Relaxed structures from a DFT study of P on Ge's site at the I3 (T2) stacking fault on (0001) in Ge (P63/mmc)

They can include metastable forms, forms that only their symmetry keeps from distorting, and reference structures, such as a clean host or a free molecule. Many lattices were held, and may come from another functional. Learned potentials proposed many of the starting structures, and made any amorphous part.

A periodic cell with the fault and a point defect at one site (191 Ge and 1 P atoms, charge +1), relaxed in r2SCAN:
192
Lattice="11.9986 -6.9274 0 0 13.8548 0 0 0 26.3789" pbc="T T T"
Ge 6 -3.464 0.02
Ge 9.999 -3.464 0.021
Ge 0.001 0 0.02
Ge 4 0 0.02
Ge 8 0 0.02
Ge 2 3.464 0.02
Ge 6 3.464 0.02
Ge 10 3.464 0.021
Ge 0 6.929 0.021
Ge 4 6.928 0.02
Ge 8 6.928 0.02
Ge 2 10.391 0.021
Ge 6.001 -3.464 2.494
Ge 9.998 -3.464 2.494
Ge 0 0 2.492
Ge 4 0 2.492
Ge 8 0 2.492
Ge 2 3.464 2.492
Ge 6.001 3.464 2.491
Ge 10.001 3.464 2.494
Ge 0 6.929 2.494
Ge 4 6.928 2.492
Ge 8 6.929 2.494
Ge 2 10.39 2.494
Ge 10 -5.773 3.324
Ge 7.998 -2.308 3.324
Ge 11.997 -2.309 3.32
Ge 1.999 1.154 3.319
Ge 5.999 1.154 3.319
Ge 9.996 1.154 3.324
Ge 3.999 4.618 3.318
Ge 8 4.618 3.32
Ge 2 8.08 3.324
Ge 5.998 8.08 3.324
Ge 0 11.547 3.324
Ge 3.999 11.544 3.32
Ge 10.002 -5.773 5.798
Ge 7.997 -2.306 5.798
Ge 11.996 -2.308 5.792
Ge 2 1.154 5.79
Ge 5.998 1.154 5.79
Ge 9.995 1.154 5.798
Ge 3.999 4.617 5.79
Ge 8.001 4.619 5.793
Ge 2.001 8.078 5.798
Ge 5.997 8.078 5.798
Ge 0.002 11.548 5.798
Ge 3.999 11.542 5.792
Ge 9.998 -3.462 6.623
Ge 0.008 0.004 6.634
Ge 4 -0.001 6.615
Ge 7.992 0.004 6.634
Ge 11.997 0.001 6.623
Ge 2 3.464 6.615
Ge 6 3.464 6.615
Ge 10.001 3.465 6.624
Ge 4 6.919 6.634
Ge 8.002 6.928 6.624
Ge 2.001 10.389 6.623
Ge 5.999 10.389 6.623
Ge 9.996 -3.462 9.097
Ge 0.006 0.003 9.116
Ge 3.999 -0.01 9.088
Ge 7.993 0.003 9.116
Ge 11.995 0.001 9.096
Ge 1.992 3.468 9.088
Ge 6.007 3.468 9.088
Ge 10.002 3.466 9.097
Ge 3.999 6.92 9.116
Ge 8.002 6.928 9.097
Ge 2.001 10.387 9.097
Ge 5.999 10.387 9.096
Ge 10 -5.769 9.927
Ge 7.994 -2.311 9.927
Ge 11.993 -2.307 9.922
Ge 2.021 1.166 9.922
Ge 5.977 1.166 9.922
Ge 9.996 1.158 9.927
Ge 3.999 4.592 9.922
Ge 8.003 4.62 9.922
Ge 1.996 8.078 9.927
Ge 6.001 8.078 9.927
Ge 0.004 11.544 9.927
Ge 3.999 11.539 9.922
Ge 10.015 -5.77 12.377
Ge 7.99 -2.297 12.377
Ge 11.987 -2.302 12.371
Ge 2.024 1.168 12.388
Ge 5.977 1.168 12.389
Ge 9.984 1.157 12.377
Ge 4 4.592 12.389
Ge 8.012 4.626 12.371
Ge 2.006 8.068 12.377
Ge 5.995 8.068 12.377
Ge 4 11.532 12.371
Ge 0.011 11.558 12.377
Ge 7.999 -4.619 13.213
Ge 2.025 -1.156 13.224
Ge 5.975 -1.157 13.224
Ge 9.991 -1.151 13.215
Ge 0.011 2.331 13.224
P 3.999 2.309 13.202
Ge 7.988 2.331 13.224
Ge 1.985 5.752 13.224
Ge 6.013 5.752 13.224
Ge 10.007 5.777 13.215
Ge 0 9.236 13.213
Ge 3.999 9.227 13.215
Ge 7.999 -4.618 15.687
Ge 11.988 -4.611 15.694
Ge 5.998 -1.167 15.695
Ge 9.997 -1.154 15.69
Ge 4 2.309 15.656
Ge 8.01 2.317 15.695
Ge 1.988 5.778 15.694
Ge 6.011 5.778 15.695
Ge 10.001 5.774 15.69
Ge 0 9.236 15.687
Ge 4 9.235 15.69
Ge 2.001 12.687 15.694
Ge 8.004 -2.313 16.519
Ge 11.995 -2.306 16.526
Ge 1.989 1.148 16.49
Ge 6.012 1.148 16.491
Ge 10.005 1.153 16.519
Ge 4 4.632 16.491
Ge 8.005 4.622 16.526
Ge 11.996 4.615 16.519
Ge 1.999 8.088 16.519
Ge 6.001 8.088 16.519
Ge 9.994 8.081 16.519
Ge 4 11.54 16.526
Ge 9.998 -5.771 18.97
Ge 7.996 -2.31 18.97
Ge 11.995 -2.307 18.975
Ge 2.011 1.161 18.955
Ge 5.986 1.161 18.955
Ge 9.998 1.156 18.97
Ge 3.999 4.604 18.955
Ge 8.001 4.62 18.976
Ge 1.997 8.08 18.97
Ge 6 8.081 18.97
Ge 0.001 11.544 18.97
Ge 3.999 11.541 18.975
Ge 9.997 -3.463 19.798
Ge 0.006 0.003 19.783
Ge 3.999 -0.002 19.793
Ge 7.993 0.004 19.783
Ge 11.997 0.001 19.799
Ge 1.998 3.465 19.792
Ge 6.001 3.465 19.793
Ge 10.001 3.465 19.798
Ge 4 6.921 19.783
Ge 8.001 6.929 19.798
Ge 2 10.389 19.798
Ge 6 10.389 19.799
Ge 6 -3.464 22.272
Ge 9.999 -3.463 22.271
Ge 0.005 0.003 22.262
Ge 4 0.002 22.268
Ge 7.995 0.003 22.262
Ge 2.001 3.463 22.268
Ge 5.999 3.463 22.269
Ge 10 3.465 22.271
Ge 0 6.929 22.272
Ge 4 6.923 22.262
Ge 8.001 6.928 22.271
Ge 2.001 10.39 22.271
Ge 10.001 -5.773 23.097
Ge 3.999 -2.309 23.098
Ge 7.998 -2.307 23.097
Ge 2 1.155 23.098
Ge 5.998 1.155 23.098
Ge 9.996 1.154 23.097
Ge 0 4.618 23.098
Ge 3.999 4.617 23.098
Ge 7.999 4.618 23.098
Ge 2.001 8.08 23.097
Ge 5.997 8.08 23.097
Ge 0.001 11.548 23.097
Ge 9.999 -5.773 25.569
Ge 3.999 -2.309 25.571
Ge 7.999 -2.309 25.57
Ge 1.999 1.154 25.57
Ge 5.999 1.154 25.57
Ge 9.997 1.154 25.57
Ge 0 4.618 25.571
Ge 3.999 4.618 25.57
Ge 7.999 4.618 25.571
Ge 2 8.081 25.57
Ge 5.998 8.081 25.569
Ge 0 11.546 25.569

A periodic cell with the fault and a point defect at one site (191 Ge and 1 P atoms, charge +1), relaxed in r2SCAN:
192
Lattice="11.9986 -6.9274 0 0 13.8548 0 0 0 26.3789" pbc="T T T"
Ge 6 -3.463 0.021
Ge 9.999 -3.463 0.023
Ge 0.001 0 0.02
Ge 4 0 0.02
Ge 7.999 0.001 0.021
Ge 2.001 3.464 0.02
Ge 6 3.464 0.023
Ge 10 3.464 0.021
Ge 0 6.927 0.021
Ge 4 6.927 0.021
Ge 8 6.928 0.021
Ge 2 10.391 0.023
Ge 5.999 -3.463 2.493
Ge 10.001 -3.464 2.497
Ge 0 0 2.492
Ge 4 0 2.492
Ge 7.999 0.001 2.493
Ge 2 3.464 2.492
Ge 5.999 3.463 2.496
Ge 10 3.465 2.493
Ge 0.001 6.926 2.494
Ge 4 6.927 2.493
Ge 8.001 6.928 2.493
Ge 2 10.393 2.496
Ge 10.001 -5.775 3.326
Ge 3.999 -2.307 3.326
Ge 7.999 -2.309 3.321
Ge 1.999 1.154 3.317
Ge 5.997 1.152 3.326
Ge 9.999 1.154 3.32
Ge 0.002 4.617 3.326
Ge 3.997 4.617 3.326
Ge 7.998 4.618 3.321
Ge 2 8.082 3.32
Ge 5.999 8.082 3.32
Ge -0.001 11.548 3.326
Ge 10.002 -5.774 5.801
Ge 3.999 -2.307 5.8
Ge 7.998 -2.309 5.791
Ge 2 1.154 5.789
Ge 5.996 1.153 5.8
Ge 9.999 1.154 5.79
Ge 0.002 4.616 5.801
Ge 3.997 4.616 5.8
Ge 8 4.618 5.791
Ge 2 8.08 5.791
Ge 5.999 8.081 5.79
Ge 0.001 11.548 5.801
Ge 6.001 -3.464 6.621
Ge 9.998 -3.463 6.622
Ge 0.011 0.006 6.636
Ge 3.99 0.006 6.636
Ge 8.001 0 6.622
Ge 2.001 3.452 6.636
Ge 6.001 3.464 6.621
Ge 9.999 3.463 6.622
Ge 0.001 6.928 6.621
Ge 4.001 6.928 6.622
Ge 7.999 6.927 6.622
Ge 2.001 10.389 6.621
Ge 6.006 -3.468 9.093
Ge 9.997 -3.463 9.094
Ge 4.012 -0.007 9.121
Ge 8.006 -0.004 9.094
Ge 2 3.476 9.121
Ge 6.003 3.465 9.093
Ge 9.993 3.459 9.094
Ge 0 6.933 9.094
Ge 4 6.934 9.094
Ge 7.994 6.924 9.094
Ge 11.988 6.92 9.121
Ge 2 10.387 9.093
Ge 7.999 -2.311 9.925
Ge 11.99 -2.303 9.92
Ge 6.01 1.157 9.92
Ge 9.999 1.153 9.927
Ge 4.007 4.625 9.92
Ge 7.998 4.617 9.925
Ge 11.996 4.606 9.92
Ge 1.999 8.081 9.924
Ge 5.999 8.081 9.927
Ge 9.988 8.084 9.92
Ge 4.002 11.534 9.92
Ge 2 1.154 9.954
Ge 4.014 -2.29 12.365
Ge 8.009 -2.314 12.374
Ge 5.99 1.133 12.366
P 2.002 1.154 12.377
Ge 10 1.154 12.379
Ge 0.025 4.619 12.366
Ge 3.977 4.62 12.366
Ge 7.992 4.613 12.374
Ge 11.987 4.638 12.366
Ge 2.001 8.091 12.373
Ge 6.001 8.082 12.379
Ge 10.011 8.061 12.366
Ge 8.016 -4.621 13.215
Ge 6.013 -1.163 13.216
Ge 10.009 -1.168 13.215
Ge 2 -1.125 13.199
Ge 0.027 2.293 13.199
Ge 3.974 2.293 13.198
Ge 7.984 2.307 13.215
Ge 2 5.787 13.216
Ge 5.991 5.759 13.215
Ge 9.987 5.765 13.216
Ge 0.007 9.25 13.215
Ge 3.993 9.25 13.215
Ge 8.002 -4.619 15.689
Ge 6.005 -1.158 15.689
Ge 10 -1.157 15.689
Ge 2.001 -1.135 15.691
Ge 0.018 2.298 15.69
Ge 3.983 2.299 15.691
Ge 7.998 2.309 15.689
Ge 2.001 5.778 15.69
Ge 5.999 5.771 15.689
Ge 9.995 5.77 15.69
Ge 0.002 9.238 15.689
Ge 3.999 9.238 15.689
Ge 10.002 -5.775 16.509
Ge 4.003 -2.307 16.508
Ge 8.004 -2.311 16.519
Ge 2.001 1.154 16.545
Ge 6 1.152 16.508
Ge 10.001 1.155 16.514
Ge 0.004 4.618 16.508
Ge 3.998 4.618 16.508
Ge 7.997 4.616 16.519
Ge 2.001 8.086 16.519
Ge 6.001 8.082 16.514
Ge 0 11.548 16.509
Ge 10.002 -5.771 18.965
Ge 3.995 -2.307 18.965
Ge 7.998 -2.309 18.97
Ge 1.999 1.154 18.993
Ge 5.995 1.156 18.965
Ge 9.999 1.154 18.967
Ge -0.001 4.613 18.965
Ge 3.999 4.613 18.965
Ge 7.999 4.618 18.97
Ge 1.999 8.081 18.97
Ge 5.999 8.081 18.967
Ge 0.004 11.548 18.965
Ge 5.997 -3.463 19.791
Ge 9.999 -3.464 19.795
Ge 4.003 -0.002 19.8
Ge 7.998 0.002 19.791
Ge 2 3.467 19.8
Ge 6 3.464 19.795
Ge 10.002 3.464 19.791
Ge 0 6.925 19.791
Ge 4.001 6.925 19.791
Ge 8.001 6.929 19.791
Ge 11.995 6.925 19.801
Ge 2 10.391 19.795
Ge 5.999 -3.463 22.267
Ge 10 -3.464 22.269
Ge 0 0 22.274
Ge 4.001 0 22.273
Ge 7.999 0.001 22.267
Ge 2.001 3.465 22.273
Ge 6 3.464 22.27
Ge 10.001 3.464 22.267
Ge 0.001 6.926 22.267
Ge 4.001 6.926 22.267
Ge 8.001 6.929 22.267
Ge 2 10.392 22.269
Ge 9.998 -5.772 23.1
Ge 3.999 -2.31 23.1
Ge 7.998 -2.309 23.097
Ge 2 1.154 23.1
Ge 6 1.155 23.1
Ge 9.999 1.154 23.096
Ge -0.001 4.618 23.1
Ge 4 4.618 23.1
Ge 8 4.618 23.097
Ge 2 8.081 23.097
Ge 5.999 8.082 23.096
Ge 0 11.545 23.1
Ge 9.998 -5.772 25.572
Ge 7.999 -2.309 25.571
Ge 2 1.154 25.571
Ge 5.999 1.155 25.572
Ge 9.998 1.154 25.57
Ge -0.001 4.618 25.572
Ge 4 4.618 25.572
Ge 7.999 4.618 25.571
Ge 1.999 8.081 25.571
Ge 5.999 8.082 25.57
Ge 0 11.545 25.572
Ge 3.999 11.545 25.572

A periodic cell with the fault and a point defect at one site (191 Ge and 1 P atoms, charge +1), relaxed in r2SCAN:
192
Lattice="11.9986 -6.9274 0 0 13.8548 0 0 0 26.3789" pbc="T T T"
Ge 5.999 -3.464 0.021
Ge 9.999 -3.464 0.021
Ge -0.001 -0.001 0.014
Ge 4.001 -0.001 0.015
Ge 7.999 0.001 0.021
Ge 2 3.465 0.015
Ge 5.999 3.463 0.021
Ge 10 3.464 0.021
Ge 0 6.926 0.021
Ge 4 6.926 0.021
Ge 8 6.928 0.021
Ge 2 10.391 0.021
Ge 5.998 -3.463 2.494
Ge 10.001 -3.464 2.494
Ge 4.003 -0.002 2.486
Ge 7.998 0.001 2.494
Ge 2 3.467 2.486
Ge 5.999 3.463 2.495
Ge 10.001 3.464 2.494
Ge 0 6.926 2.494
Ge 4.001 6.926 2.494
Ge 8.001 6.929 2.494
Ge 11.996 6.926 2.485
Ge 2 10.392 2.495
Ge 10.002 -5.774 3.325
Ge 3.998 -2.306 3.325
Ge 7.998 -2.309 3.319
Ge 1.999 1.154 3.298
Ge 5.995 1.153 3.325
Ge 9.998 1.154 3.322
Ge 0.002 4.615 3.325
Ge 3.996 4.615 3.325
Ge 7.999 4.618 3.319
Ge 2 8.081 3.319
Ge 5.999 8.081 3.322
Ge 0 11.548 3.325
Ge 10 -5.771 5.801
Ge 7.997 -2.308 5.79
Ge 1.999 1.154 5.765
Ge 5.998 1.156 5.801
Ge 9.999 1.154 5.794
Ge -0.001 4.616 5.801
Ge 4 4.616 5.801
Ge 8.002 4.62 5.79
Ge 2 8.078 5.79
Ge 5.999 8.082 5.794
Ge 0.002 11.545 5.801
Ge 3.997 11.545 5.801
Ge 6 -3.462 6.623
Ge 9.995 -3.461 6.624
Ge 0.018 0.01 6.623
Ge 3.983 0.01 6.623
Ge 7.998 0 6.624
Ge 2.001 3.444 6.623
Ge 6.005 3.467 6.623
Ge 10 3.465 6.624
Ge 0.002 6.927 6.623
Ge 3.999 6.927 6.624
Ge 8.002 6.927 6.624
Ge 2.001 10.386 6.624
Ge 5.991 -3.451 9.094
Ge 9.986 -3.456 9.094
Ge 0.027 0.015 9.111
Ge 3.974 0.014 9.111
Ge 7.983 0.002 9.095
Ge 2 3.433 9.112
Ge 6.013 3.472 9.094
Ge 10.009 3.477 9.095
Ge 0.007 6.913 9.094
Ge 3.993 6.912 9.095
Ge 8.016 6.929 9.094
Ge 2.001 10.375 9.094
Ge 10.01 -5.752 9.944
Ge 7.99 -2.305 9.935
Ge 11.985 -2.329 9.943
P 1.999 1.154 9.933
Ge 5.988 1.176 9.944
Ge 9.999 1.154 9.93
Ge 4.013 4.597 9.944
Ge 8.008 4.623 9.935
Ge 1.999 8.071 9.936
Ge 5.999 8.081 9.93
Ge 0.024 11.544 9.944
Ge 3.976 11.543 9.943
Ge 8 -2.308 12.384
Ge 2.002 1.155 12.355
Ge 6.011 1.152 12.39
Ge 10 1.155 12.382
Ge -0.001 4.629 12.389
Ge 4.003 4.629 12.39
Ge 8.001 4.619 12.384
Ge 11.992 4.611 12.39
Ge 2.001 8.082 12.385
Ge 6.001 8.083 12.382
Ge 9.99 8.079 12.389
Ge 4.009 11.539 12.389
Ge 7.994 -4.615 13.215
Ge 11.988 -4.612 13.188
Ge 6.003 -1.156 13.217
Ge 9.994 -1.151 13.215
Ge 4.011 2.315 13.188
Ge 8.006 2.313 13.216
Ge 2 5.776 13.217
Ge 6.006 5.777 13.215
Ge 9.997 5.771 13.216
Ge 0.001 9.23 13.216
Ge 4 9.23 13.216
Ge 2.001 12.688 13.188
Ge 8 -4.618 15.691
Ge 6.001 -1.155 15.692
Ge 9.999 -1.155 15.691
Ge 2 -1.143 15.677
Ge 0.011 2.303 15.676
Ge 3.99 2.303 15.677
Ge 8 2.309 15.691
Ge 2.001 5.774 15.692
Ge 6 5.773 15.691
Ge 9.998 5.772 15.691
Ge 0.001 9.236 15.691
Ge 4 9.236 15.691
Ge 10.003 -5.771 16.508
Ge 3.998 -2.307 16.509
Ge 8.001 -2.309 16.517
Ge 2.001 1.155 16.52
Ge 5.998 1.156 16.509
Ge 10.001 1.155 16.518
Ge 0.002 4.615 16.508
Ge 4.001 4.616 16.509
Ge 8 4.618 16.517
Ge 2.001 8.083 16.517
Ge 6.001 8.083 16.518
Ge 0.004 11.548 16.508
Ge 10.001 -5.771 18.964
Ge 3.996 -2.308 18.964
Ge 7.998 -2.309 18.969
Ge 1.999 1.154 18.973
Ge 5.996 1.156 18.964
Ge 9.999 1.154 18.969
Ge -0.001 4.614 18.964
Ge 4 4.614 18.964
Ge 7.999 4.618 18.969
Ge 1.999 8.081 18.969
Ge 5.999 8.081 18.969
Ge 0.003 11.546 18.964
Ge 5.998 -3.463 19.791
Ge 9.999 -3.464 19.793
Ge 0 -0.001 19.793
Ge 4.001 -0.001 19.793
Ge 7.998 0.001 19.792
Ge 2 3.465 19.793
Ge 6 3.464 19.794
Ge 10.001 3.464 19.791
Ge 0.001 6.925 19.791
Ge 4 6.925 19.791
Ge 8.001 6.928 19.791
Ge 2 10.391 19.793
Ge 5.999 -3.463 22.267
Ge 9.999 -3.463 22.267
Ge 0.001 0 22.268
Ge 4.001 0 22.268
Ge 7.999 0.001 22.267
Ge 2.001 3.464 22.268
Ge 6.001 3.464 22.268
Ge 10.001 3.464 22.267
Ge 0.001 6.927 22.267
Ge 4.001 6.927 22.267
Ge 8.001 6.928 22.266
Ge 2.001 10.391 22.267
Ge 9.999 -5.773 23.096
Ge 3.999 -2.31 23.097
Ge 7.998 -2.309 23.097
Ge 2 1.154 23.096
Ge 6 1.155 23.097
Ge 9.999 1.154 23.096
Ge -0.001 4.618 23.097
Ge 4 4.618 23.097
Ge 8 4.618 23.097
Ge 2 8.081 23.097
Ge 5.999 8.082 23.096
Ge 0 11.545 23.096
Ge 9.997 -5.773 25.568
Ge 7.998 -2.309 25.571
Ge 11.997 -2.309 25.568
Ge 1.999 1.154 25.568
Ge 5.999 1.155 25.568
Ge 9.998 1.154 25.57
Ge 4 4.618 25.568
Ge 7.999 4.618 25.571
Ge 1.999 8.081 25.571
Ge 5.999 8.081 25.57
Ge 0 11.544 25.568
Ge 3.999 11.544 25.568

A periodic cell with the fault and a point defect at one site (191 Ge and 1 P atoms, charge +1), relaxed in r2SCAN:
192
Lattice="11.9986 -6.9274 0 0 13.8548 0 0 0 26.3789" pbc="T T T"
Ge 6.001 -3.463 0.016
Ge 10 -3.466 0.024
Ge 0.001 0.001 0.017
Ge 3.998 0.002 0.023
Ge 8 0.001 0.018
Ge 2.001 3.461 0.024
Ge 6 3.464 0.016
Ge 10.003 3.465 0.024
Ge 0.001 6.928 0.016
Ge 4 6.928 0.018
Ge 8.002 6.93 0.024
Ge 1.998 10.393 0.023
Ge 6.003 -3.465 2.487
Ge 10.001 -3.466 2.498
Ge 0.001 0.001 2.489
Ge 3.997 0.001 2.498
Ge 8 0.001 2.488
Ge 2 3.461 2.498
Ge 5.998 3.463 2.486
Ge 10.002 3.467 2.498
Ge 0.001 6.931 2.486
Ge 4.001 6.928 2.488
Ge 8.003 6.929 2.498
Ge 1.998 10.394 2.498
Ge 10.008 -5.778 3.335
Ge 4.003 -2.311 3.315
Ge 7.999 -2.309 3.319
Ge 1.99 1.149 3.336
Ge 5.999 1.154 3.319
Ge 9.999 1.155 3.319
Ge 0 4.622 3.315
Ge 4 4.618 3.319
Ge 7.996 4.616 3.315
Ge 2 8.082 3.319
Ge 6 8.082 3.319
Ge 0 11.557 3.335
Ge 9.986 -5.766 5.82
Ge 4.005 -2.313 5.783
Ge 7.994 -2.306 5.789
Ge 9.999 1.149 5.789
Ge 2.012 1.161 5.82
Ge 6.004 1.157 5.789
Ge 0 4.624 5.783
Ge 4.004 4.621 5.789
Ge 7.994 4.615 5.783
Ge 2 8.076 5.789
Ge 5.994 8.085 5.789
Ge 0 11.531 5.82
Ge 6.002 -3.464 6.624
Ge 10.001 -3.449 6.619
Ge 4.012 -0.007 6.619
Ge 8 0.001 6.623
Ge 2 3.478 6.619
Ge 5.999 3.463 6.623
Ge 9.987 3.459 6.619
Ge 0.001 6.93 6.623
Ge 4.001 6.927 6.623
Ge 7.989 6.92 6.619
Ge 2.013 10.386 6.619
Ge 0.001 0.001 6.655
Ge 6.008 -3.468 9.095
Ge 10.024 -3.462 9.087
P 0 0 9.105
Ge 3.988 -0.023 9.086
Ge 7.999 0 9.095
Ge 1.975 3.465 9.086
Ge 5.992 3.459 9.095
Ge 9.985 3.485 9.086
Ge 0 6.937 9.095
Ge 3.999 6.927 9.095
Ge 8.01 6.905 9.086
Ge 2.014 10.412 9.086
Ge 10.022 -5.787 9.922
Ge 4.012 -2.317 9.939
Ge 8.008 -2.321 9.932
Ge 1.975 1.14 9.921
Ge 5.984 1.151 9.932
Ge 10.003 1.168 9.932
Ge -0.001 4.632 9.939
Ge 3.989 4.606 9.932
Ge 7.986 4.611 9.94
Ge 1.994 8.096 9.932
Ge 6.013 8.078 9.932
Ge 0 11.572 9.921
Ge 10.022 -5.785 12.388
Ge 4.005 -2.312 12.388
Ge 8.004 -2.308 12.382
Ge 1.978 1.142 12.388
Ge 5.999 1.15 12.382
Ge 9.997 1.158 12.382
Ge 0.001 4.624 12.388
Ge 3.996 4.619 12.382
Ge 7.995 4.616 12.388
Ge 2.003 8.085 12.382
Ge 6.001 8.078 12.382
Ge 0 11.572 12.388
Ge 8.005 -4.622 13.193
Ge 2.008 -1.159 13.223
Ge 6.002 -1.157 13.213
Ge 9.999 -1.151 13.213
Ge 0 2.318 13.223
Ge 3.993 2.305 13.192
Ge 7.996 2.308 13.213
Ge 1.999 5.776 13.213
Ge 5.996 5.77 13.213
Ge 9.991 5.768 13.222
Ge 0 9.243 13.192
Ge 4.002 9.235 13.213
Ge 8.006 -4.622 15.678
Ge 2 -1.155 15.699
Ge 6.001 -1.156 15.689
Ge 9.999 -1.153 15.689
Ge 0 2.309 15.699
Ge 3.992 2.305 15.677
Ge 7.997 2.308 15.689
Ge 2 5.775 15.689
Ge 5.997 5.771 15.69
Ge 9.998 5.772 15.698
Ge 0 9.244 15.677
Ge 4.001 9.235 15.689
Ge 9.999 -5.773 16.519
Ge 4.003 -2.311 16.516
Ge 8.001 -2.312 16.511
Ge 2 1.155 16.519
Ge 5.996 1.155 16.511
Ge 10.002 1.158 16.511
Ge 0.001 4.622 16.516
Ge 3.999 4.615 16.511
Ge 7.997 4.617 16.516
Ge 1.999 8.085 16.511
Ge 6.004 8.082 16.511
Ge 0.001 11.546 16.519
Ge 9.998 -5.773 18.972
Ge 4 -2.31 18.969
Ge 7.998 -2.312 18.966
Ge 1.999 1.154 18.972
Ge 5.996 1.155 18.965
Ge 10 1.155 18.965
Ge -0.001 4.619 18.969
Ge 3.999 4.615 18.965
Ge 7.997 4.617 18.969
Ge 1.997 8.083 18.965
Ge 6.001 8.083 18.966
Ge -0.001 11.545 18.972
Ge 6 -3.464 19.795
Ge 9.999 -3.463 19.794
Ge 0 0 19.795
Ge 4 -0.001 19.794
Ge 7.999 0 19.787
Ge 1.999 3.464 19.794
Ge 5.999 3.463 19.795
Ge 9.998 3.464 19.794
Ge 0 6.928 19.795
Ge 4 6.927 19.787
Ge 7.999 6.926 19.794
Ge 2.001 10.391 19.794
Ge 6 -3.463 22.27
Ge 10 -3.463 22.268
Ge 0.001 0.001 22.269
Ge 4.001 0 22.268
Ge 8 0 22.264
Ge 2.001 3.465 22.268
Ge 6 3.464 22.27
Ge 10 3.464 22.268
Ge 0.001 6.928 22.27
Ge 4.001 6.928 22.264
Ge 8 6.928 22.269
Ge 2.001 10.392 22.268
Ge 9.999 -5.773 23.097
Ge 3.999 -2.309 23.099
Ge 8 -2.309 23.097
Ge 2 1.155 23.097
Ge 5.999 1.154 23.097
Ge 9.998 1.155 23.097
Ge 0 4.617 23.1
Ge 3.999 4.619 23.097
Ge 8 4.619 23.1
Ge 2.001 8.083 23.097
Ge 6 8.081 23.097
Ge 0 11.546 23.097
Ge 9.999 -5.773 25.569
Ge 3.998 -2.308 25.573
Ge 8 -2.309 25.569
Ge 2 1.155 25.569
Ge 5.999 1.153 25.569
Ge 9.998 1.156 25.569
Ge 0 4.616 25.573
Ge 3.998 4.618 25.569
Ge 8.001 4.619 25.573
Ge 2 8.083 25.569
Ge 6 8.081 25.569
Ge 0 11.545 25.569
